Relaxed structures: P63/mmc Mg(10-11) on P4/mbm Mo3B2(100)

2 cells of Mg(10-11) on 2 of Mo3B2(100), with [1-210] along [001]; the film is strained by +1.8% and +0.0% in the plane and −0.7% along its normal. The learned potential PET-MAD placed the film on the substrate, for up to three pairs of terminations. DFT then relaxed up to 6 Å on each side of the interface, with the rest of the substrate held and the rest of the film rigid, and the same atoms of each slab alone.

The interface (B16Mg20Mo24), relaxed in r2SCAN+rVV10:
60
Lattice="3.1421 0 0 0 12.0208 0 0 0 35.84" pbc="T T F"
Mo 1.572 0.924 6.808
Mo 1.572 6.934 6.808
B 0 5.398 7.155
B 0 11.408 7.155
Mo 0.003 3.009 7.564
Mo 0.003 9.02 7.564
B 0.001 0.691 8.385
B 0.001 6.701 8.385
Mo 1.571 4.936 8.74
Mo 1.571 10.946 8.74
Mo 1.571 1.992 9.563
Mo 1.571 8.002 9.563
B 3.141 3.67 9.97
B 3.141 9.68 9.97
Mo 0 6.007 10.678
Mo 0 12.018 10.678
B 0 2.329 11.305
B 0 8.339 11.305
Mo 1.571 4.043 11.689
Mo 1.571 10.054 11.689
Mo 1.572 1.056 12.578
Mo 1.57 7.066 12.578
B 3.137 5.335 12.986
B 0.005 11.345 12.987
Mo 3.137 3.005 13.647
Mo 0.005 9.016 13.647
B 0 0.67 14.32
B 3.142 6.681 14.32
Mo 1.562 4.999 14.698
Mo 1.58 11.01 14.699
Mo 1.568 1.911 15.566
Mo 1.574 7.921 15.566
B 3.108 3.68 15.925
B 0.033 9.691 15.925
Mo 0.013 0.036 16.738
Mo 3.129 6.046 16.738
B 3.132 2.367 17.227
B 0.01 8.377 17.227
Mo 1.512 4.021 17.486
Mo 1.63 10.031 17.487
Mg 1.624 1.455 18.858
Mg 1.518 7.464 18.857
Mg 2.887 4.86 19.725
Mg 0.254 10.873 19.724
Mg 2.168 9.023 21.649
Mg 0.971 3.011 21.65
Mg 0.846 6.322 22.05
Mg 2.293 0.31 22.051
Mg 2.355 4.422 24.049
Mg 0.784 10.432 24.049
Mg 0.784 1.63 24.449
Mg 2.355 7.64 24.449
Mg 0.784 5.766 26.438
Mg 2.355 11.776 26.438
Mg 2.361 2.97 26.861
Mg 0.79 8.981 26.861
Mg 0.787 1.085 28.878
Mg 2.358 7.096 28.878
Mg 0.792 4.342 29.223
Mg 2.363 10.352 29.223

The strained slab of P63/mmc Mg(10-11) alone (Mg20), relaxed in r2SCAN+rVV10:
20
Lattice="3.1421 0 0 0 12.0208 0 0 0 23.04" pbc="T T F"
Mg 2.353 1.706 6.545
Mg 0.782 7.717 6.545
Mg 2.354 4.962 6.893
Mg 0.783 10.973 6.893
Mg 0.782 3.077 8.908
Mg 2.353 9.087 8.908
Mg 2.354 0.282 9.332
Mg 0.783 6.293 9.332
Mg 2.353 4.415 11.321
Mg 0.782 10.426 11.321
Mg 0.782 1.623 11.72
Mg 2.353 7.634 11.72
Mg 0.783 5.76 13.709
Mg 2.354 11.77 13.709
Mg 2.359 2.964 14.133
Mg 0.788 8.974 14.133
Mg 0.785 1.079 16.149
Mg 2.357 7.09 16.149
Mg 0.791 4.335 16.494
Mg 2.362 10.346 16.494

The interface (B16Mg20Mo24), relaxed in r2SCAN+rVV10:
60
Lattice="3.1421 0 0 0 12.0208 0 0 0 35.84" pbc="T T F"
Mo 3.138 0.13 6.737
Mo 3.138 6.141 6.737
B 3.139 2.267 7.431
B 3.139 8.277 7.431
Mo 1.573 4.006 7.758
Mo 1.573 10.017 7.758
Mo 1.57 0.981 8.587
Mo 1.57 6.992 8.587
B 3.141 5.27 8.93
B 3.141 11.28 8.93
Mo 3.14 2.999 9.658
Mo 3.14 9.009 9.658
B 0 0.673 10.352
B 0 6.684 10.352
Mo 1.571 4.98 10.693
Mo 1.571 10.991 10.693
Mo 1.571 1.969 11.621
Mo 1.571 7.979 11.621
B 0 3.682 11.977
B 0 9.692 11.977
Mo 0 0 12.654
Mo 0 6.01 12.654
B 0 2.338 13.336
B 0 8.334 13.334
Mo 1.571 4.055 13.691
Mo 1.571 10.059 13.677
Mo 1.571 1.044 14.578
Mo 1.571 7.037 14.621
B 3.142 5.349 15.046
B 0 11.361 14.995
Mo 3.141 9.013 15.632
Mo 3.142 3.013 15.666
B 0 0.668 16.344
B 3.141 6.693 16.406
Mo 1.57 4.986 16.748
Mo 1.571 11.013 16.677
Mo 1.571 1.935 17.456
Mo 1.57 8.024 17.533
B 3.142 9.71 17.752
B 3.141 3.629 17.867
Mg 3.14 6.05 19.007
Mg 0.001 11.987 18.952
Mg 1.567 3.507 19.754
Mg 3.135 9.01 19.933
Mg 3.131 1.482 21.669
Mg 1.565 7.239 21.721
Mg 1.562 10.746 21.972
Mg 3.135 4.628 22.125
Mg 1.562 2.751 24.073
Mg 3.133 8.762 24.073
Mg 1.562 5.97 24.473
Mg 3.133 11.98 24.473
Mg 3.134 4.095 26.461
Mg 1.563 10.106 26.461
Mg 1.569 1.3 26.885
Mg 3.14 7.31 26.885
Mg 1.566 5.425 28.901
Mg 3.137 11.436 28.901
Mg 3.142 2.671 29.247
Mg 1.571 8.682 29.247

The interface (B16Mg20Mo24), relaxed in r2SCAN+rVV10:
60
Lattice="3.1421 0 0 0 12.0208 0 0 0 35.84" pbc="T T F"
B 0.002 2.411 6.83
B 0.002 8.421 6.83
Mo 1.569 3.976 7.137
Mo 1.569 9.986 7.137
Mo 1.571 1.036 7.83
Mo 1.571 7.046 7.83
B 0.001 5.343 8.244
B 0.001 11.354 8.244
Mo 3.141 3.031 8.983
Mo 3.141 9.041 8.983
B 0 0.703 9.545
B 0 6.713 9.545
Mo 1.573 5.011 10.018
Mo 1.573 11.021 10.018
Mo 1.571 1.947 10.926
Mo 1.571 7.958 10.926
B 0 3.688 11.274
B 0 9.698 11.274
Mo 0 0 11.949
Mo 0 6.01 11.949
B 3.139 2.333 12.626
B 0.003 8.343 12.626
Mo 1.571 4.034 12.994
Mo 1.571 10.045 12.994
Mo 1.558 1.05 13.907
Mo 1.585 7.061 13.907
B 0.033 5.355 14.259
B 3.109 11.365 14.259
Mo 0.013 3.02 14.97
Mo 3.129 9.03 14.97
B 3.121 0.701 15.639
B 0.021 6.712 15.639
Mo 1.632 4.997 15.994
Mo 1.51 11.007 15.994
Mo 1.554 1.927 16.83
Mo 1.587 7.938 16.83
B 0.105 3.766 17.204
B 3.037 9.777 17.204
Mo 0.205 5.981 17.942
Mo 2.938 11.992 17.942
Mg 1.829 3.929 19.07
Mg 1.313 9.941 19.07
Mg 1.119 1.252 19.88
Mg 2.024 7.264 19.88
Mg 0.55 5.272 21.486
Mg 2.592 11.282 21.487
Mg 2.42 2.606 22.095
Mg 0.722 8.616 22.095
Mg 0.785 0.673 23.986
Mg 2.356 6.684 23.986
Mg 0.785 3.891 24.386
Mg 2.356 9.902 24.386
Mg 2.357 2.017 26.375
Mg 0.786 8.028 26.375
Mg 2.362 5.232 26.798
Mg 0.791 11.242 26.798
Mg 0.789 3.347 28.815
Mg 2.36 9.358 28.815
Mg 2.365 0.593 29.16
Mg 0.794 6.604 29.16
